Relaxed structures: TiPd2Sn

Films of TiPd2Sn with (110) faces were cut to different thicknesses. Each has the bulk's composition, and bare surfaces. The in-plane lattice was held at the bulk's, and all atoms relaxed.

TiPd2Sn (Fm-3m), relaxed in r2SCAN+D3(BJ):
{"group": "Fm-3m", "cell": {"a": 6.381}, "sites": [["Pd", "8c", 0.25, 0.25, 0.25], ["Sn", "4b", 0, 0, 0.5], ["Ti", "4a", 0, 0, 0]]}

The (110) surface of TiPd2Sn (Fm-3m), 4.5 Å film, relaxed in r2SCAN:
8
Lattice="4.5383 0 0 0 6.4182 0 0 0 15.2552" pbc="T T F"
Sn 2.269 0 6.342
Pd 0 1.742 6.503
Pd 0 4.676 6.503
Ti 2.269 3.209 6.935
Ti 0 0 8.321
Pd 2.269 1.467 8.752
Pd 2.269 4.951 8.752
Sn 0 3.209 8.913

The (110) surface of TiPd2Sn (Fm-3m), 4.5 Å film, relaxed in PBEsol:
8
Lattice="4.5105 0 0 0 6.3788 0 0 0 15.2552" pbc="T T F"
Sn 2.255 0 6.306
Pd 0 1.714 6.599
Pd 0 4.664 6.599
Ti 2.255 3.189 6.797
Ti 0 0 8.458
Pd 2.255 1.475 8.656
Pd 2.255 4.904 8.656
Sn 0 3.189 8.949

The (110) surface of TiPd2Sn (Fm-3m), 4.5 Å film, relaxed in r2SCAN+D3(BJ):
8
Lattice="4.5119 0 0 0 6.3808 0 0 0 15.2552" pbc="T T F"
Sn 2.256 0 6.336
Pd 0 1.729 6.489
Pd 0 4.652 6.489
Ti 2.256 3.19 6.926
Ti 0 0 8.329
Pd 2.256 1.462 8.766
Pd 2.256 4.919 8.766
Sn 0 3.19 8.919

The (110) surface of TiPd2Sn (Fm-3m), 6.8 Å film, relaxed in r2SCAN:
12
Lattice="4.5383 0 0 0 6.4182 0 0 0 17.5104" pbc="T T F"
Sn 2.269 0 6.324
Pd 0 1.679 6.588
Ti 2.269 3.209 6.632
Pd 0 4.74 6.588
Ti 0 0 8.755
Pd 2.269 1.504 8.755
Sn 0 3.209 8.755
Pd 2.269 4.914 8.755
Pd 0 1.679 10.923
Ti 2.269 3.209 10.878
Pd 0 4.74 10.923
Sn 2.269 0 11.186

The (110) surface of TiPd2Sn (Fm-3m), 6.8 Å film, relaxed in PBEsol:
12
Lattice="4.5105 0 0 0 6.3788 0 0 0 17.5104" pbc="T T F"
Sn 2.255 0 6.335
Pd 0 1.662 6.594
Ti 2.255 3.189 6.647
Pd 0 4.716 6.594
Ti 0 0 8.755
Pd 2.255 1.492 8.755
Sn 0 3.189 8.755
Pd 2.255 4.887 8.755
Pd 0 1.662 10.916
Ti 2.255 3.189 10.864
Pd 0 4.716 10.916
Sn 2.255 0 11.175

The (110) surface of TiPd2Sn (Fm-3m), 6.8 Å film, relaxed in r2SCAN+D3(BJ):
12
Lattice="4.5119 0 0 0 6.3808 0 0 0 17.5104" pbc="T T F"
Sn 2.256 0 6.321
Pd 0 1.667 6.58
Ti 2.256 3.19 6.623
Pd 0 4.713 6.58
Ti 0 0 8.755
Pd 2.256 1.498 8.755
Sn 0 3.19 8.755
Pd 2.256 4.883 8.755
Pd 0 1.667 10.93
Ti 2.256 3.19 10.887
Pd 0 4.713 10.93
Sn 2.256 0 11.19

The (110) surface of TiPd2Sn (Fm-3m), 9.0 Å film, relaxed in r2SCAN:
16
Lattice="4.5383 0 0 0 6.4182 0 0 0 19.7656" pbc="T T F"
Sn 2.269 0 6.265
Ti 2.269 3.209 6.535
Pd 0 1.698 6.652
Pd 0 4.72 6.652
Pd 2.269 1.579 8.617
Pd 2.269 4.839 8.617
Ti 0 0 8.731
Sn 0 3.209 8.881
Sn 2.269 0 10.885
Ti 2.269 3.209 11.034
Pd 0 1.63 11.148
Pd 0 4.788 11.148
Pd 2.269 1.511 13.114
Pd 2.269 4.907 13.114
Ti 0 0 13.231
Sn 0 3.209 13.501

The (110) surface of TiPd2Sn (Fm-3m), 9.0 Å film, relaxed in PBEsol:
16
Lattice="4.5105 0 0 0 6.3788 0 0 0 19.7656" pbc="T T F"
Sn 2.255 0 6.277
Ti 2.255 3.189 6.553
Pd 0 1.68 6.667
Pd 0 4.699 6.667
Pd 2.255 1.563 8.615
Pd 2.255 4.816 8.615
Ti 0 0 8.753
Sn 0 3.189 8.889
Sn 2.255 0 10.877
Ti 2.255 3.189 11.013
Pd 0 1.626 11.151
Pd 0 4.752 11.151
Pd 2.255 1.509 13.098
Pd 2.255 4.87 13.098
Ti 0 0 13.212
Sn 0 3.189 13.489

The (110) surface of TiPd2Sn (Fm-3m), 9.0 Å film, relaxed in r2SCAN+D3(BJ):
16
Lattice="4.5119 0 0 0 6.3808 0 0 0 19.7656" pbc="T T F"
Sn 2.256 0 6.261
Ti 2.256 3.19 6.533
Pd 0 1.681 6.651
Pd 0 4.7 6.651
Pd 2.256 1.566 8.624
Pd 2.256 4.815 8.624
Ti 0 0 8.744
Sn 0 3.19 8.877
Sn 2.256 0 10.889
Ti 2.256 3.19 11.021
Pd 0 1.625 11.141
Pd 0 4.756 11.141
Pd 2.256 1.509 13.115
Pd 2.256 4.871 13.115
Ti 0 0 13.233
Sn 0 3.19 13.505
